Relaxed crystal structures

Ti5Si3C (P63/mcm), relaxed in r2SCAN:
{"group": "P6_3/mcm", "cell": {"a": 7.452, "c": 5.154}, "sites": [["Ti", "4d", "1/3", "2/3", 0], ["Ti", "6g", 0.2313, 0, 0.25], ["C", "2b", 0, 0, 0], ["Si", "6g", 0.5931, 0, 0.25]]}

Ti3Mo2Si3C (P63/mcm), relaxed in r2SCAN:
{"group": "P6_3/mcm", "cell": {"a": 7.387, "c": 5.158}, "sites": [["Mo", "4d", "1/3", "2/3", 0], ["Ti", "6g", 0.2294, 0, 0.25], ["C", "2b", 0, 0, 0], ["Si", "6g", 0.5927, 0, 0.25]]}

Ti5Si3N (P63/mcm), relaxed in r2SCAN:
{"group": "P6_3/mcm", "cell": {"a": 7.401, "c": 5.152}, "sites": [["Ti", "4d", "1/3", "2/3", 0], ["Ti", "6g", 0.2292, 0, 0.25], ["N", "2b", 0, 0, 0], ["Si", "6g", 0.5905, 0, 0.25]]}

Ti3Mo2Si3B (P63/mcm), relaxed in r2SCAN:
{"group": "P6_3/mcm", "cell": {"a": 7.452, "c": 5.107}, "sites": [["Mo", "4d", "1/3", "2/3", 0], ["Ti", "6g", 0.2443, 0, 0.25], ["B", "2b", 0, 0, 0], ["Si", "6g", 0.5999, 0, 0.25]]}

Ti3Nb2Si3C (P63/mcm), relaxed in r2SCAN:
{"group": "P6_3/mcm", "cell": {"a": 7.498, "c": 5.278}, "sites": [["Nb", "4d", "1/3", "2/3", 0], ["Ti", "6g", 0.2291, 0, 0.25], ["C", "2b", 0, 0, 0], ["Si", "6g", 0.5958, 0, 0.25]]}

Ti3Tc2Si3C (P63/mcm), relaxed in r2SCAN:
{"group": "P6_3/mcm", "cell": {"a": 7.316, "c": 5.09}, "sites": [["Tc", "4d", "1/3", "2/3", 0], ["Ti", "6g", 0.2308, 0, 0.25], ["C", "2b", 0, 0, 0], ["Si", "6g", 0.5906, 0, 0.25]]}

Ti3Mo2Si3N (P63/mcm), relaxed in r2SCAN:
{"group": "P6_3/mcm", "cell": {"a": 7.353, "c": 5.147}, "sites": [["Mo", "4d", "1/3", "2/3", 0], ["Ti", "6g", 0.227, 0, 0.25], ["N", "2b", 0, 0, 0], ["Si", "6g", 0.5903, 0, 0.25]]}

Ti3Mo2Si3C (C2221), relaxed in r2SCAN:
{"group": "C222_1", "cell": {"a": 12.784, "b": 7.384, "c": 5.119}, "sites": [["Mo", "4a", 0.332, 0, 0], ["Ti", "4a", 0.6674, 0, 0], ["C", "4a", 0.0009, 0, 0], ["Mo", "4b", 0, 0.2296, 0.25], ["Ti", "8c", 0.1166, 0.8793, 0.2527], ["Si", "4b", 0, 0.5856, 0.25], ["Si", "8c", 0.297, 0.7033, 0.2483]]}

Ti3Mo2Si3C (P4/mmm), relaxed in r2SCAN:
{"group": "P4/mmm", "cell": {"a": 3.133, "c": 12.663}, "sites": [["Ti", "1a", 0, 0, 0], ["C", "1c", 0.5, 0.5, 0], ["Ti", "2h", 0.5, 0.5, 0.1592], ["Si", "2g", 0, 0, 0.2802], ["Mo", "2h", 0.5, 0.5, 0.3849], ["Si", "1b", 0, 0, 0.5]]}
